Relaxed structures: Cmcm InPO4(011) on 4H SiC(11-20)

1 cell of InPO4(011) on 1 of SiC(11-20), with [100] along [1-100]; the film is strained by −0.1% and −3.7% in the plane and +1.2% along its normal. The learned potential PET-MAD placed the film on the substrate, for up to three pairs of terminations. DFT then relaxed up to 6 Å on each side of the interface, with the rest of the substrate held and the rest of the film rigid, and the same atoms of each slab alone.

The interface (48 C, 14 In, 56 O, 14 P and 48 Si atoms), relaxed in r2SCAN+rVV10:
180
Lattice="5.3243 0 0 0 10.0628 0 0 0 50.4" pbc="T T F"
C 2.645 1.851 7.133
C 2.679 6.88 7.138
C 0.902 4.351 7.215
C 4.418 9.383 7.216
Si 2.85 0.123 7.375
Si 1.081 2.62 7.402
Si 2.468 5.153 7.378
Si 4.242 7.652 7.404
Si 3.545 2.509 8.624
Si 1.777 7.544 8.625
C 5.302 1.866 8.671
C 3.55 4.388 8.669
Si 5.302 5.022 8.65
C 0.02 6.898 8.671
C 1.769 9.423 8.669
Si 0.018 10.053 8.652
C 2.665 1.886 10.209
Si 0.885 2.518 10.24
C 0.871 4.41 10.221
Si 2.649 5.029 10.236
C 2.658 6.919 10.208
Si 4.438 7.549 10.24
C 4.45 9.441 10.224
Si 2.672 10.06 10.236
C 5.322 1.882 11.76
Si 3.547 2.513 11.754
C 3.547 4.406 11.757
Si 5.322 5.027 11.76
C 0.002 6.913 11.76
Si 1.776 7.545 11.754
C 1.777 9.437 11.758
Si 0.002 10.059 11.76
C 2.662 1.884 13.294
Si 0.887 2.515 13.294
C 0.887 4.407 13.294
Si 2.662 5.03 13.294
C 2.662 6.916 13.294
Si 4.437 7.546 13.294
C 4.437 9.438 13.294
Si 2.662 10.062 13.294
C 0 1.884 14.831
Si 3.549 2.515 14.831
C 3.549 4.407 14.831
Si 0 5.03 14.831
C 0 6.916 14.831
Si 1.775 7.546 14.831
C 1.775 9.438 14.831
Si 0 10.062 14.831
C 2.662 1.884 16.368
Si 0.887 2.515 16.368
C 0.887 4.407 16.368
Si 2.662 5.03 16.368
C 2.662 6.916 16.368
Si 4.437 7.546 16.368
C 4.437 9.438 16.368
Si 2.662 10.062 16.368
C 0 1.884 17.905
Si 3.549 2.515 17.905
C 3.549 4.407 17.905
Si 0 5.03 17.905
C 0 6.916 17.905
Si 1.775 7.546 17.905
C 1.775 9.438 17.905
Si 0 10.062 17.905
Si 2.652 0.001 19.414
C 0.902 4.395 19.434
Si 2.675 5.029 19.444
C 4.418 9.435 19.422
C 2.666 1.888 19.459
Si 0.885 2.498 19.47
C 2.662 6.911 19.459
Si 4.437 7.546 19.458
Si 0.019 5.021 20.941
C 1.738 9.452 20.886
C 5.319 1.867 21.035
Si 3.545 2.509 21.018
C 3.575 4.404 20.976
C 0.015 6.907 21.023
Si 1.787 7.569 21.01
Si 5.287 10.037 20.961
C 0.982 4.338 22.473
Si 2.718 5.044 22.526
C 4.287 9.407 22.452
Si 2.555 10.057 22.457
C 2.663 1.892 22.598
Si 0.89 2.455 22.626
C 2.685 6.898 22.572
Si 4.449 7.542 22.588
Si 5.279 5.105 23.698
C 1.473 9.339 23.654
Si 5.21 10.042 23.882
C 3.666 4.457 24.012
Si 1.688 7.667 23.983
Si 3.62 2.616 24.066
C 5.268 1.81 24.163
C 0.085 6.796 24.21
O 4.496 9.513 25.385
O 2.687 7.728 25.505
O 2.861 2.475 25.555
O 2.149 0.151 25.886
In 3.967 5.994 25.944
P 3.142 9.155 26.127
In 0.484 1.218 26.387
P 3.063 2.961 27.019
O 3.138 4.452 27.135
O 4.344 2.286 27.579
O 3.479 9.076 27.561
O 1.841 2.352 27.719
O 4.621 6.782 27.846
O 0.515 4.685 28.048
O 1.8 6.831 28.019
O 0.553 9.982 28.163
P 0.551 6.132 28.534
In 0.406 2.992 29.205
In 3.204 7.86 29.171
P 0.503 9.952 29.67
O 0.387 6.329 30.035
O 1.774 9.225 30.235
O 4.557 9.219 30.233
O 0.476 1.28 30.31
O 1.835 3.911 30.594
O 4.362 3.938 30.582
O 3.138 1.803 30.66
O 3.095 6.689 30.848
P 3.109 3.223 31.178
In 3.107 0.064 31.752
In 0.446 5.098 31.75
P 3.109 6.969 32.325
O 3.108 3.45 32.669
O 3.112 8.396 32.835
O 1.837 6.287 32.918
O 4.38 6.286 32.921
O 1.718 0.997 33.198
O 4.502 1 33.195
O 0.448 8.947 33.282
O 0.447 3.841 33.444
P 0.447 0.313 33.79
In 3.108 2.188 34.362
In 0.445 7.217 34.364
P 0.447 4.059 34.936
O 0.446 0.54 35.281
O 0.45 5.486 35.446
O 1.717 3.376 35.532
O 4.499 3.377 35.529
O 4.381 8.15 35.809
O 1.84 8.152 35.807
O 3.11 6.037 35.893
O 3.109 0.931 36.056
P 3.109 7.466 36.401
In 3.107 4.307 36.975
In 0.446 9.341 36.973
P 3.109 1.149 37.548
O 3.108 7.693 37.892
O 3.109 2.577 38.063
O 1.828 0.48 38.158
O 4.388 0.479 38.16
O 1.713 5.229 38.37
O 4.506 5.231 38.366
O 0.445 3.111 38.542
O 0.45 8.06 38.625
P 0.446 4.558 38.98
In 3.108 6.37 39.543
In 0.446 1.426 39.694
P 0.447 8.284 40.109
O 0.443 4.837 40.458
O 1.71 7.586 40.697
O 4.505 7.587 40.692
O 0.446 9.69 40.672
O 1.818 2.287 41.229
O 4.4 2.285 41.236
O 3.108 5.26 41.279
O 3.108 0.184 41.387
P 3.107 1.657 41.923
In 3.111 8.408 42.079
In 0.444 3.725 42.228
P 3.106 5.351 42.81
O 3.115 6.859 43.311
O 3.1 1.804 43.384
O 1.839 4.711 43.363
O 4.361 4.69 43.367

The strained slab of Cmcm InPO4(011) alone (14 In, 56 O and 14 P atoms), relaxed in r2SCAN+rVV10:
84
Lattice="5.3243 0 0 0 10.0628 0 0 0 32" pbc="T T F"
O 3.173 2.516 7.008
O 1.915 9.621 7.008
O 4.433 9.63 7.008
O 3.182 7.463 7.073
P 3.177 8.97 7.563
In 0.515 0.534 8.141
In 3.177 5.892 8.281
P 3.176 2.617 8.472
O 3.175 4.076 9.046
O 1.888 1.97 9.15
O 4.466 1.972 9.147
O 3.176 9.081 9.096
O 0.513 4.627 9.686
O 1.778 6.73 9.661
O 4.575 6.731 9.663
O 0.514 9.481 9.907
P 0.514 6.033 10.25
In 0.515 2.831 10.672
In 3.176 7.95 10.814
P 0.513 9.763 11.383
O 0.515 6.253 11.736
O 0.514 1.146 11.826
O 1.777 9.086 11.999
O 4.573 9.087 11.999
O 1.898 3.772 12.206
O 4.455 3.771 12.206
O 3.176 1.669 12.308
O 3.178 6.632 12.464
P 3.176 3.098 12.816
In 0.514 4.973 13.388
In 3.175 10.002 13.39
P 3.176 6.843 13.963
O 3.176 3.325 14.307
O 3.179 8.271 14.473
O 1.904 6.162 14.556
O 4.447 6.161 14.559
O 1.786 0.872 14.836
O 4.57 0.874 14.833
O 0.515 8.821 14.92
O 0.515 3.716 15.082
P 0.514 0.188 15.428
In 3.176 2.063 15.999
In 0.512 7.092 16.002
P 0.514 3.933 16.574
O 0.513 0.415 16.918
O 0.517 5.361 17.084
O 1.785 3.251 17.17
O 4.566 3.252 17.167
O 1.908 8.027 17.444
O 4.448 8.024 17.447
O 3.177 5.911 17.531
O 3.177 0.806 17.694
P 3.176 7.341 18.039
In 3.175 4.182 18.613
In 0.514 9.216 18.611
P 3.176 1.023 19.185
O 3.176 7.567 19.53
O 3.176 2.452 19.701
O 1.895 0.355 19.796
O 4.455 0.354 19.798
O 1.78 5.103 20.008
O 4.574 5.106 20.004
O 0.513 2.986 20.179
O 0.517 7.934 20.263
P 0.513 4.432 20.618
In 3.176 6.245 21.181
In 0.513 1.301 21.331
P 0.515 8.159 21.747
O 0.511 4.711 22.096
O 1.778 7.461 22.335
O 4.573 7.462 22.329
O 0.513 9.565 22.31
O 1.886 2.162 22.867
O 4.468 2.16 22.873
O 3.175 5.135 22.917
O 3.176 0.059 23.024
P 3.174 1.531 23.561
In 3.178 8.282 23.717
In 0.512 3.6 23.866
P 3.174 5.226 24.447
O 3.182 6.733 24.948
O 3.167 1.679 25.022
O 1.907 4.585 25.001
O 4.428 4.565 25.005
